Relaxed point defects in BaThP2 (R-3m)

Each is one defect in a periodic cell, named by the atoms that it adds and removes. Nearby atoms may have rearranged, and its site needn't be the most stable one. Unless it was free, the lattice is the bulk crystal's, which may come from another functional.

P in place of one Ba atom (Ba11P25Th12, charge -2, atomic moments summing to 0.5 μB), loosely relaxed in r2SCAN:
48
Lattice="-8.6684 2.5024 -7.3903 -2.1671 -8.7582 -7.3903 -10.8355 1.2512 7.3903" pbc="T T T"
Th -10.857 -3.777 -11.124
P -6.503 -6.271 -9.57
P -8.673 -2.495 -9.562
P -10.832 -6.258 -9.474
P -12.988 -2.488 -9.52
Ba -17.478 -5.028 -7.426
Ba -13.012 -4.988 -7.412
Ba -8.65 -5.001 -7.382
Ba -10.769 -1.133 -7.443
P -8.824 1.767 -5.9
P -8.641 -7.518 -5.308
P -15.205 -3.768 -5.304
P -6.498 -3.758 -5.296
P -10.823 -3.744 -5.299
P -12.957 0.01 -5.296
P -4.387 -7.378 -5.215
P -19.473 -3.717 -5.193
P -8.619 -0.255 -5.194
Th -15.158 -6.275 -3.715
Th -10.865 -6.284 -3.726
Th -6.503 -6.279 -3.696
Th -8.68 -2.564 -3.66
Th -17.326 -2.499 -3.716
Th -13.001 -2.519 -3.738
Th -4.342 -2.505 -3.743
Th -15.172 1.241 -3.748
Th -10.772 1.272 -3.732
Th -6.544 1.269 -3.726
P -13.006 -4.98 -2.287
P -2.201 -1.277 -2.31
P -17.293 2.477 -2.303
P -8.676 -5.026 -2.155
P -15.17 -1.257 -2.168
P -13.003 2.487 -2.158
P -10.857 -1.279 -2.135
P -6.483 -1.259 -2.138
Ba -17.381 0.074 -0.053
Ba -10.918 -3.864 -0.035
Ba -15.139 -3.836 -0.019
Ba -6.5 -3.758 -0.018
Ba -13.019 -0.012 -0.038
Ba -8.654 -0.027 -0.036
Ba -4.157 -0.002 -0.033
P -13.01 -2.536 2.095
P -8.687 -2.528 2.086
P -10.846 1.24 2.088
P -15.228 1.269 2.096
Th -10.845 -1.244 3.674

P in place of one Th atom (Ba12P25Th11, charge +1), loosely relaxed in r2SCAN:
48
Lattice="-8.6684 2.5024 -7.3903 -2.1671 -8.7582 -7.3903 -10.8355 1.2512 7.3903" pbc="T T T"
Th -10.856 -3.774 -11.065
P -10.818 -6.255 -9.499
P -6.474 -6.239 -9.519
P -12.954 -2.49 -9.546
P -8.632 -2.507 -9.514
Ba -17.344 -4.909 -7.426
Ba -12.964 -4.935 -7.359
Ba -6.514 -1.279 -7.354
Ba -15.101 -1.223 -7.37
Ba -10.812 -1.201 -7.399
Ba -4.359 -5.015 -7.347
Ba -8.728 2.463 -7.258
Ba -8.746 -5.061 -7.227
P -8.476 -7.666 -5.307
P -6.48 -3.749 -5.295
P -10.869 -3.52 -5.316
P -4.294 -7.51 -5.222
P -19.485 -3.754 -5.212
P -15.155 -3.785 -5.213
P -12.943 0.028 -5.217
P -8.638 0.022 -5.225
Th -12.927 -2.461 -3.777
Th -15.091 1.278 -3.772
Th -15.345 -6.266 -3.705
Th -6.563 -6.259 -3.673
Th -8.697 -2.567 -3.676
Th -17.31 -2.494 -3.685
Th -4.351 -2.522 -3.694
Th -6.523 1.231 -3.671
Th -10.813 1.252 -3.633
P -11.978 -6.941 -3.288
P -12.827 -5.295 -2.282
P -2.151 -1.252 -2.218
P -6.458 -1.236 -2.159
P -8.443 -4.886 -2.055
P -10.832 -1.269 -2.097
P -15.123 -1.24 -2.136
P -13.005 2.497 -2.1
Ba -10.748 -3.824 -0.035
Ba -12.998 -0.005 -0.046
Ba -8.577 -0.015 0.029
Ba -4.275 -0.016 -0.012
P -12.989 -2.519 2.081
P -15.168 1.255 2.082
P -8.678 -2.488 2.173
P -10.722 1.3 2.277
Th -10.922 -1.418 3.684
P -8.829 0.255 5.127

P in place of one Th atom (Ba12P25Th11, charge -1), loosely relaxed in r2SCAN:
48
Lattice="-8.6684 2.5024 -7.3903 -2.1671 -8.7582 -7.3903 -10.8355 1.2512 7.3903" pbc="T T T"
Th -10.836 -3.774 -11.07
P -10.835 -6.266 -9.488
P -6.51 -6.25 -9.522
P -12.958 -2.507 -9.546
P -8.652 -2.529 -9.524
Ba -4.325 -5.051 -7.388
Ba -17.358 -4.936 -7.444
Ba -15.092 -1.218 -7.366
Ba -10.825 -1.213 -7.384
Ba -6.524 -1.235 -7.39
Ba -8.736 -5.053 -7.254
Ba -12.954 -4.964 -7.328
Ba -8.695 2.482 -7.348
P -8.48 -7.654 -5.311
P -6.489 -3.757 -5.301
P -10.861 -3.534 -5.311
P -4.308 -7.516 -5.215
P -19.487 -3.754 -5.237
P -15.168 -3.771 -5.233
P -12.967 0.01 -5.198
P -8.656 0.011 -5.218
Th -15.23 -6.27 -3.682
Th -6.565 -6.252 -3.67
Th -8.686 -2.575 -3.67
Th -17.322 -2.51 -3.67
Th -12.932 -2.51 -3.738
Th -4.347 -2.521 -3.7
Th -6.511 1.246 -3.68
Th -15.129 1.3 -3.736
Th -10.812 1.253 -3.657
P -11.651 -6.742 -3.487
P -12.936 -5.249 -2.252
P -2.176 -1.265 -2.177
P -6.471 -1.228 -2.156
P -10.831 -1.262 -2.087
P -15.129 -1.242 -2.122
P -13 2.495 -2.086
P -8.444 -4.888 -2.031
Ba -10.777 -3.823 -0.057
Ba -12.982 0.003 0.022
Ba -4.286 -0.025 0.007
Ba -8.603 0.004 0.064
P -13.01 -2.547 2.11
P -15.201 1.253 2.113
P -8.674 -2.51 2.162
P -10.845 1.236 2.257
Th -10.873 -1.311 3.704
P -8.842 0.162 5.143

P in place of one Th atom (Ba12P25Th11, charge +2, atomic moments summing to 0.5 μB), relaxed in r2SCAN:
48
Lattice="-8.6684 2.5024 -7.3903 -2.1671 -8.7582 -7.3903 -10.8355 1.2512 7.3903" pbc="T T T"
Th -10.844 -3.786 -11.059
P -10.823 -6.261 -9.494
P -6.478 -6.242 -9.515
P -12.983 -2.501 -9.544
P -8.635 -2.508 -9.515
Ba -17.327 -4.955 -7.389
Ba -4.354 -5.01 -7.357
Ba -12.967 -4.945 -7.356
Ba -6.509 -1.281 -7.359
Ba -15.121 -1.236 -7.352
Ba -10.819 -1.206 -7.406
Ba -8.722 2.466 -7.269
Ba -8.736 -5.053 -7.24
P -8.458 -7.64 -5.284
P -6.476 -3.749 -5.295
P -10.839 -3.514 -5.289
P -4.283 -7.515 -5.233
P -19.481 -3.752 -5.22
P -15.156 -3.783 -5.212
P -12.965 0.012 -5.223
P -8.638 0.036 -5.235
Th -12.942 -2.461 -3.763
Th -15.094 1.266 -3.758
Th -15.342 -6.267 -3.693
Th -6.496 -6.288 -3.731
Th -17.309 -2.497 -3.679
Th -8.685 -2.496 -3.734
Th -4.359 -2.525 -3.698
Th -6.524 1.246 -3.668
Th -10.81 1.255 -3.642
P -11.996 -6.946 -3.291
P -12.807 -5.287 -2.286
P -6.483 -1.254 -2.153
P -2.157 -1.254 -2.207
P -8.476 -4.904 -2.076
P -10.823 -1.269 -2.117
P -15.12 -1.236 -2.133
P -13.001 2.505 -2.117
Ba -10.78 -3.783 0.004
Ba -12.994 -0.004 -0.046
Ba -8.59 -0.016 0.034
Ba -4.283 -0.024 -0.016
P -12.995 -2.518 2.102
P -15.168 1.253 2.1
P -8.676 -2.491 2.177
P -10.727 1.298 2.273
Th -10.922 -1.414 3.695
P -8.813 0.275 5.116

Ba in place of one P atom (Ba13P23Th12, charge +5), loosely relaxed in r2SCAN:
48
Lattice="-8.6684 2.5024 -7.3903 -2.1671 -8.7582 -7.3903 -10.8355 1.2512 7.3903" pbc="T T T"
Ba -10.827 -6.247 -14.709
P -12.849 -5.065 -12.431
Th -10.796 -3.243 -11.366
Ba -10.985 -6.212 -9.97
P -6.566 -6.278 -9.521
P -12.894 -2.561 -9.544
P -8.742 -2.528 -9.531
Ba -17.323 -4.969 -7.418
Ba -10.822 -1.27 -7.409
Ba -6.511 -1.248 -7.397
Ba -13.168 -4.874 -7.159
Ba -8.521 -4.913 -7.16
P -13.247 -0.137 -5.383
P -8.642 -7.507 -5.223
P -15.23 -3.751 -5.185
P -10.831 -3.714 -5.229
P -6.457 -3.712 -5.179
P -19.64 -3.816 -5.052
P -8.665 0.19 -5.011
Th -11.283 0.996 -4.023
Th -6.097 1.06 -3.924
Th -6.457 -6.26 -3.661
Th -10.788 -6.216 -3.68
Th -8.663 -2.451 -3.656
Th -15.084 -6.258 -3.625
Th -13.073 -2.567 -3.634
Th -17.381 -2.509 -3.63
Th -4.316 -2.469 -3.631
Th -15.268 1.244 -3.642
P -8.649 -4.986 -2.154
P -10.817 -1.144 -2.191
P -12.878 2.499 -2.191
P -12.984 -5.001 -2.098
P -15.194 -1.243 -2.124
P -2.154 -1.233 -2.109
P -6.494 -1.147 -2.141
P -17.326 2.53 -2.102
Ba -12.924 0.08 -0.102
Ba -6.579 -3.787 -0.046
Ba -15.184 -3.733 -0.014
Ba -10.802 -3.73 -0.042
Ba -4.347 0.037 -0.009
Ba -8.652 -0.164 0.206
P -12.986 -2.239 2.021
P -14.99 1.174 2.046
P -10.795 1.294 2.141
P -8.702 -2.523 2.196
Th -10.8 -1.142 3.758

Th in place of one P atom (Ba12P23Th13, charge +1), loosely relaxed in r2SCAN:
48
Lattice="-8.6684 2.5024 -7.3903 -2.1671 -8.7582 -7.3903 -10.8355 1.2512 7.3903" pbc="T T T"
Th -10.869 -6.255 -11.467
Th -10.827 -3.325 -10.961
P -6.404 -6.254 -9.435
P -13.029 -2.451 -9.39
P -8.615 -2.414 -9.429
Ba -17.368 -5.002 -7.326
Ba -13.013 -4.996 -7.341
Ba -8.647 -4.998 -7.334
Ba -4.315 -5.005 -7.318
Ba -15.224 -1.284 -7.316
Ba -10.825 -1.202 -7.293
Ba -6.491 -1.237 -7.32
P -8.661 -7.505 -5.217
P -4.341 -7.49 -5.204
P -15.194 -3.766 -5.205
P -6.508 -3.755 -5.185
P -10.822 -3.749 -5.22
P -13.092 -0.062 -5.218
P -8.652 0 -5.174
P -19.508 -3.75 -5.143
Th -15.098 -6.253 -3.653
Th -10.802 -6.237 -3.676
Th -6.505 -6.251 -3.614
Th -13.046 -2.575 -3.64
Th -17.328 -2.5 -3.601
Th -8.668 -2.52 -3.616
Th -4.344 -2.512 -3.599
Th -6.144 1.055 -3.572
Th -15.251 1.246 -3.638
Th -11.223 1.033 -3.548
P -12.976 -5.013 -2.103
P -8.668 -5.004 -2.103
P -15.18 -1.254 -2.085
P -2.165 -1.247 -2.132
P -17.331 2.53 -2.106
P -10.885 -1.33 -2.047
P -6.473 -1.294 -2.013
P -13.098 2.511 -2.045
Ba -13.025 -0.008 0.027
Ba -8.666 -0.023 0.048
Ba -10.837 -3.777 0.065
Ba -4.294 -0.022 0.1
P -10.799 1.272 2.146
P -8.689 -2.518 2.189
P -13.005 -2.4 2.167
P -15.083 1.196 2.186
Th -10.797 -1.19 3.739
Ba -10.84 1.25 7.255

Th in place of one P atom (Ba12P23Th13, charge +3), loosely relaxed in r2SCAN:
48
Lattice="-8.6684 2.5024 -7.3903 -2.1671 -8.7582 -7.3903 -10.8355 1.2512 7.3903" pbc="T T T"
P -12.874 -5.07 -12.424
Th -10.814 -3.278 -11.046
Th -10.977 -6.354 -10.825
P -6.374 -6.247 -9.472
P -8.591 -2.397 -9.462
P -13.031 -2.457 -9.445
Ba -17.332 -4.996 -7.366
Ba -8.589 -4.962 -7.328
Ba -4.313 -4.997 -7.33
Ba -13.04 -4.945 -7.3
Ba -10.813 -1.248 -7.345
Ba -6.477 -1.242 -7.338
P -13.263 -0.149 -5.352
P -8.651 -7.52 -5.206
P -15.207 -3.77 -5.208
P -6.501 -3.752 -5.171
P -10.836 -3.73 -5.208
P -8.659 0.133 -5.054
P -19.697 -3.854 -4.908
Th -11.37 0.956 -3.858
Th -10.802 -6.233 -3.692
Th -6.054 1.036 -3.702
Th -15.068 -6.26 -3.643
Th -6.503 -6.247 -3.625
Th -13.058 -2.604 -3.645
Th -17.33 -2.493 -3.585
Th -8.665 -2.502 -3.638
Th -4.311 -2.498 -3.595
Th -15.283 1.253 -3.639
P -12.967 -5.015 -2.073
P -8.684 -5.008 -2.129
P -15.172 -1.259 -2.094
P -6.49 -1.264 -2.076
P -10.845 -1.24 -2.125
P -2.153 -1.238 -2.092
P -17.335 2.543 -2.074
P -13.025 2.494 -2.118
Ba -12.99 -7.501 -0.011
Ba -10.828 -3.757 0.038
Ba -6.615 -3.811 0.005
Ba -12.95 0.023 -0.031
Ba -4.323 0.026 0.042
Ba -8.638 -0.064 0.101
P -13.002 -2.354 2.108
P -15.011 1.171 2.101
P -10.781 1.277 2.139
P -8.702 -2.518 2.185
Th -10.797 -1.173 3.756

Th in place of one P atom (Ba12P23Th13, charge +5, atomic moments summing to 0.9 μB), loosely relaxed in r2SCAN:
48
Lattice="-8.6684 2.5024 -7.3903 -2.1671 -8.7582 -7.3903 -10.8355 1.2512 7.3903" pbc="T T T"
P -12.875 -5.086 -12.414
Th -10.781 -3.2 -11.128
Th -10.901 -6.278 -10.921
P -6.404 -6.262 -9.492
P -13.005 -2.477 -9.509
P -8.624 -2.411 -9.497
Ba -17.327 -4.992 -7.388
Ba -4.325 -4.98 -7.368
Ba -6.481 -1.255 -7.368
Ba -10.821 -1.249 -7.389
Ba -8.617 -4.972 -7.341
Ba -13.038 -4.939 -7.328
P -13.288 -0.163 -5.382
P -8.64 -7.517 -5.231
P -15.214 -3.772 -5.226
P -10.83 -3.718 -5.23
P -6.498 -3.75 -5.204
P -19.658 -3.843 -4.971
P -8.676 0.165 -5.018
Th -11.427 0.909 -3.895
Th -15.048 -6.259 -3.669
Th -10.796 -6.231 -3.719
Th -6.522 -6.24 -3.662
Th -13.076 -2.623 -3.671
Th -8.666 -2.526 -3.661
Th -5.995 1.023 -3.735
Th -15.313 1.253 -3.673
Th -17.316 -2.489 -3.615
Th -4.329 -2.501 -3.636
P -10.841 -1.237 -2.178
P -12.986 2.493 -2.177
P -12.97 -5.015 -2.097
P -8.683 -5.013 -2.15
P -15.176 -1.251 -2.124
P -6.477 -1.267 -2.121
P -2.156 -1.243 -2.129
P -17.329 2.537 -2.096
Ba -12.936 0.04 -0.08
Ba -12.995 -7.5 -0.044
Ba -10.82 -3.751 0.001
Ba -6.62 -3.817 -0.039
Ba -4.327 0.012 0.004
Ba -8.636 -0.056 0.056
P -12.986 -2.308 2.059
P -14.995 1.169 2.064
P -10.785 1.286 2.12
P -8.71 -2.526 2.165
Th -10.781 -1.138 3.72

Th in place of one P atom (Ba12P23Th13, charge +7), loosely relaxed in r2SCAN:
48
Lattice="-8.6684 2.5024 -7.3903 -2.1671 -8.7582 -7.3903 -10.8355 1.2512 7.3903" pbc="T T T"
P -12.791 -5.118 -12.317
Th -10.786 -3.098 -11.218
Th -10.897 -6.256 -10.79
P -6.499 -6.288 -9.474
P -12.932 -2.537 -9.493
P -8.698 -2.485 -9.479
Ba -17.331 -4.991 -7.386
Ba -4.332 -4.982 -7.37
Ba -6.49 -1.263 -7.364
Ba -10.825 -1.259 -7.346
Ba -8.579 -4.956 -7.21
Ba -13.096 -4.925 -7.221
P -13.296 -0.176 -5.355
P -8.633 -7.518 -5.19
P -15.238 -3.791 -5.177
P -10.823 -3.72 -5.185
P -6.488 -3.746 -5.163
P -19.737 -3.88 -4.91
P -8.672 0.254 -4.896
Th -11.44 0.894 -3.874
Th -5.937 0.975 -3.808
Th -10.794 -6.236 -3.672
Th -15.031 -6.28 -3.619
Th -6.517 -6.248 -3.623
Th -13.088 -2.624 -3.627
Th -17.339 -2.505 -3.589
Th -8.666 -2.523 -3.619
Th -4.331 -2.499 -3.606
Th -15.315 1.239 -3.635
P -10.835 -1.237 -2.155
P -12.965 2.499 -2.156
P -12.975 -5.024 -2.061
P -8.661 -5.003 -2.125
P -15.2 -1.263 -2.099
P -2.174 -1.261 -2.089
P -6.485 -1.191 -2.097
P -17.333 2.529 -2.059
Ba -12.915 0.059 -0.087
Ba -10.819 -3.757 0
Ba -6.611 -3.819 -0.011
Ba -4.335 0.005 0.043
Ba -8.655 -0.119 0.164
P -12.987 -2.221 2.039
P -14.942 1.13 2.053
P -8.731 -2.544 2.211
P -10.782 1.287 2.152
Th -10.781 -1.11 3.766
Ba -10.837 1.246 7.36

Th in place of one P atom (Ba12P23Th13, charge +2, atomic moments summing to 0.6 μB), loosely relaxed in r2SCAN:
48
Lattice="-8.6684 2.5024 -7.3903 -2.1671 -8.7582 -7.3903 -10.8355 1.2512 7.3903" pbc="T T T"
Th -10.878 -6.271 -11.48
Th -10.814 -3.304 -10.954
P -6.401 -6.255 -9.427
P -13.022 -2.453 -9.403
P -8.626 -2.409 -9.441
Ba -17.374 -4.995 -7.333
Ba -13 -4.984 -7.329
Ba -8.655 -5.003 -7.333
Ba -4.303 -4.993 -7.323
Ba -15.225 -1.282 -7.32
Ba -10.837 -1.199 -7.294
Ba -6.484 -1.249 -7.331
P -8.662 -7.503 -5.222
P -15.2 -3.771 -5.207
P -6.525 -3.766 -5.185
P -10.807 -3.744 -5.21
P -13.101 -0.079 -5.21
P -8.622 0.018 -5.173
P -4.342 -7.508 -5.146
P -19.516 -3.786 -5.115
Th -15.078 -6.256 -3.665
Th -10.801 -6.236 -3.686
Th -6.526 -6.255 -3.608
Th -13.048 -2.596 -3.648
Th -17.322 -2.496 -3.607
Th -8.673 -2.522 -3.603
Th -4.344 -2.515 -3.604
Th -6.088 1.048 -3.563
Th -15.266 1.265 -3.642
Th -11.259 1.036 -3.544
P -12.974 -5.021 -2.099
P -8.67 -4.999 -2.103
P -15.177 -1.254 -2.1
P -10.896 -1.322 -2.062
P -2.171 -1.236 -2.12
P -17.337 2.536 -2.101
P -6.471 -1.285 -2.027
P -13.1 2.513 -2.034
Ba -13.028 -0.009 0.033
Ba -8.661 -0.008 0.038
Ba -10.84 -3.779 0.058
Ba -4.3 -0.029 0.111
P -10.795 1.266 2.142
P -8.692 -2.511 2.183
P -13.001 -2.412 2.169
P -15.079 1.187 2.175
Th -10.796 -1.172 3.748
Ba -10.832 1.263 7.228

Th in place of one P atom (Ba12P23Th13, charge +4, atomic moments summing to 1.4 μB), loosely relaxed in r2SCAN:
48
Lattice="-8.6684 2.5024 -7.3903 -2.1671 -8.7582 -7.3903 -10.8355 1.2512 7.3903" pbc="T T T"
Th -10.791 -3.207 -11.11
Th -10.888 -6.281 -11.032
P -6.398 -6.265 -9.496
P -13.008 -2.465 -9.497
P -8.624 -2.402 -9.497
Ba -17.349 -4.98 -7.388
Ba -13.03 -4.973 -7.376
Ba -8.621 -4.976 -7.366
Ba -10.822 -1.227 -7.349
P -8.656 -7.504 -5.252
P -10.829 -3.741 -5.25
P -13.197 -0.108 -5.314
P -15.208 -3.775 -5.235
P -6.509 -3.758 -5.212
P -4.237 -7.559 -5.058
P -8.666 0.117 -5.058
P -19.619 -3.817 -5.005
Th -15.049 -6.26 -3.68
Th -10.803 -6.237 -3.724
Th -6.53 -6.244 -3.657
Th -13.057 -2.602 -3.683
Th -8.673 -2.53 -3.66
Th -11.338 0.964 -3.718
Th -6.007 1.017 -3.722
Th -15.288 1.259 -3.683
Th -17.31 -2.485 -3.624
Th -4.335 -2.498 -3.636
P -12.974 -5.023 -2.112
P -8.677 -5.007 -2.144
P -15.177 -1.253 -2.123
P -10.875 -1.344 -2.139
P -6.475 -1.271 -2.108
P -2.16 -1.249 -2.137
P -17.339 2.539 -2.108
P -13.104 2.517 -2.138
Ba -12.959 0.026 -0.067
Ba -10.822 -3.774 0.004
Ba -6.582 -3.797 -0.002
Ba -15.155 -3.732 0.019
Ba -17.315 0.001 0.02
Ba -8.66 -0.034 0.015
Ba -4.307 0.003 0.038
P -12.997 -2.312 2.072
P -15.001 1.165 2.072
P -10.791 1.281 2.109
P -8.71 -2.521 2.155
Th -10.778 -1.141 3.71
Ba -10.834 1.255 7.319

Th in place of one P atom (Ba12P23Th13, charge +6, atomic moments summing to 0.3 μB), loosely relaxed in r2SCAN:
48
Lattice="-8.6684 2.5024 -7.3903 -2.1671 -8.7582 -7.3903 -10.8355 1.2512 7.3903" pbc="T T T"
P -12.849 -5.09 -12.355
Th -10.775 -3.121 -11.123
Th -10.955 -6.303 -10.86
P -6.425 -6.273 -9.466
P -12.969 -2.51 -9.48
P -8.644 -2.425 -9.469
Ba -17.326 -4.998 -7.378
Ba -4.319 -4.982 -7.351
Ba -13.025 -4.957 -7.272
Ba -8.653 -4.996 -7.295
Ba -10.828 -1.254 -7.346
Ba -6.478 -1.251 -7.349
P -13.32 -0.186 -5.363
P -8.628 -7.522 -5.184
P -15.225 -3.785 -5.195
P -6.498 -3.751 -5.172
P -10.827 -3.709 -5.182
P -19.726 -3.877 -4.873
P -8.671 0.187 -4.941
Th -11.462 0.883 -3.891
Th -10.791 -6.23 -3.687
Th -5.942 0.992 -3.725
Th -15.03 -6.265 -3.623
Th -6.527 -6.242 -3.625
Th -13.088 -2.638 -3.635
Th -17.314 -2.488 -3.587
Th -8.668 -2.535 -3.623
Th -4.33 -2.5 -3.613
Th -15.323 1.245 -3.638
P -10.844 -1.227 -2.155
P -12.968 2.486 -2.157
P -12.962 -5.025 -2.058
P -8.677 -5.011 -2.116
P -15.182 -1.256 -2.089
P -2.167 -1.252 -2.087
P -6.484 -1.228 -2.088
P -17.328 2.544 -2.059
Ba -12.929 0.049 -0.065
Ba -12.993 -7.504 -0.019
Ba -6.627 -3.825 -0.013
Ba -10.822 -3.75 0.011
Ba -4.33 0.005 0.049
Ba -8.643 -0.042 0.112
P -12.98 -2.267 2.074
P -14.967 1.157 2.083
P -8.722 -2.53 2.196
P -10.783 1.284 2.16
Th -10.773 -1.12 3.766

Th in place of one Ba atom (Ba11P24Th13, charge +2), relaxed in r2SCAN:
48
Lattice="-8.6684 2.5024 -7.3903 -2.1671 -8.7582 -7.3903 -10.8355 1.2512 7.3903" pbc="T T T"
Th -10.836 -3.76 -11.115
P -10.838 -6.26 -9.567
P -6.535 -6.238 -9.576
P -13.006 -2.52 -9.584
P -8.665 -2.544 -9.578
Ba -17.298 -5.01 -7.387
Ba -13.002 -5.008 -7.393
Ba -8.685 -5.014 -7.406
Ba -4.354 -4.977 -7.392
Ba -10.85 -1.288 -7.395
Ba -6.487 -1.281 -7.391
P -4.178 -7.6 -5.463
P -19.659 -3.843 -5.463
P -8.674 0.178 -5.457
P -8.69 -7.526 -5.196
P -15.152 -3.763 -5.198
P -10.864 -3.763 -5.198
P -6.499 -3.754 -5.23
P -13.031 -0.018 -5.221
Th -15.167 -6.263 -3.667
Th -10.841 -6.26 -3.669
Th -6.513 -6.248 -3.709
Th -17.326 -2.5 -3.702
Th -13.006 -2.486 -3.684
Th -8.668 -2.518 -3.709
Th -4.346 -2.509 -3.693
Th -15.157 1.239 -3.686
Th -10.835 1.255 -3.723
Th -6.504 1.253 -3.728
P -8.639 -4.991 -2.176
P -15.174 -1.254 -2.162
P -10.809 -1.242 -2.196
P -6.519 -1.245 -2.194
P -12.984 2.52 -2.195
P -13.001 -5.185 -1.933
P -2.015 -1.163 -1.928
P -17.487 2.59 -1.936
Ba -6.504 -3.754 0
Ba -10.82 -3.719 -0.001
Ba -12.986 0.008 0.012
Ba -8.671 0 0
Ba -4.376 0.004 -0.003
P -13.006 -2.464 2.182
P -8.668 -2.486 2.193
P -15.136 1.229 2.181
P -10.833 1.252 2.173
Th -10.84 -1.246 3.724
Th -10.835 1.247 7.386

Ba in place of one Th atom (Ba24P46Th22, charge -2), relaxed in r2SCAN:
92
Lattice="0 2.5024 14.7806 13.0026 -2.5024 7.3903 10.8355 11.2606 0" pbc="T T T"
P 10.837 8.761 2.14
P 2.171 1.251 2.153
P 8.664 5.011 2.15
Th 6.506 -1.251 3.698
Th 4.335 2.502 3.701
Th 8.674 2.503 3.711
Th 6.501 6.254 3.689
Th 10.835 6.261 3.694
Th 13.004 10.008 3.694
P 4.331 0.002 5.241
P 8.665 7.505 5.238
P 12.99 7.507 5.24
P 17.317 7.504 5.227
P 8.641 0.028 5.257
P 6.49 3.764 5.257
P 10.837 3.765 5.259
P 10.834 11.256 5.252
Ba 2.158 1.245 7.419
Ba 10.833 1.243 7.39
Ba 15.177 1.242 7.384
Ba 6.486 1.252 7.401
Ba 4.314 4.998 7.397
Ba 8.662 5.012 7.396
Ba 13.006 5.011 7.391
Ba 17.353 5.003 7.379
Ba 15.211 8.729 7.365
Ba 10.833 8.764 7.414
Ba 19.463 8.786 7.415
P 8.475 9.89 9.436
P 13.198 9.899 9.442
P 10.847 -1.253 9.543
P 4.335 2.504 9.527
P 8.671 2.497 9.522
P 13.002 2.489 9.522
P 17.348 2.49 9.524
P 6.478 6.224 9.528
P 10.836 6.24 9.517
P 15.198 6.227 9.523
P 19.507 6.252 9.54
P 17.356 10.011 9.554
Th 8.665 0 11.095
Th 13.004 -0.007 11.087
Th 2.166 3.753 11.091
Th 6.502 3.754 11.089
Th 10.834 3.751 11.079
Th 15.165 3.751 11.069
Th 8.67 7.507 11.08
Th 13 7.514 11.079
Th 17.332 7.505 11.082
Th 21.67 7.507 11.087
Ba 10.835 11.26 11.085
Th 15.162 11.265 11.091
P 10.844 1.25 12.633
P 15.174 1.243 12.63
P 6.537 1.251 12.645
P 4.358 5.035 12.642
P 8.661 4.966 12.636
P 13.012 4.985 12.609
P 17.313 4.989 12.621
P 15.179 8.749 12.647
P 6.501 8.754 12.644
P 19.504 8.754 12.634
P 10.834 8.531 12.722
P 13.195 12.629 12.736
Ba 4.391 2.534 14.804
Ba 8.688 2.495 14.786
Ba 13.007 2.552 14.758
Ba 10.831 6.206 14.802
Ba 19.447 6.223 14.757
Ba 6.521 6.261 14.774
Ba 15.15 6.262 14.774
Ba 8.678 10.015 14.752
Ba 12.995 10.015 14.752
Ba 17.337 10.009 14.781
Ba 21.679 10.003 14.809
Ba 10.838 13.757 14.758
P 13.005 0.227 16.839
P 6.525 3.768 16.94
P 15.176 3.792 16.925
P 12.994 7.508 16.928
P 17.3 7.507 16.916
P 15.17 11.264 16.927
P 19.496 11.269 16.913
P 10.827 3.772 16.95
Th 10.839 1.244 18.481
Th 13.005 5.007 18.482
Th 17.336 5.003 18.472
Th 15.173 8.757 18.467
Th 19.511 8.753 18.469
P 13.003 2.519 20.044
P 15.167 6.26 20.04
P 21.476 10.12 20.119
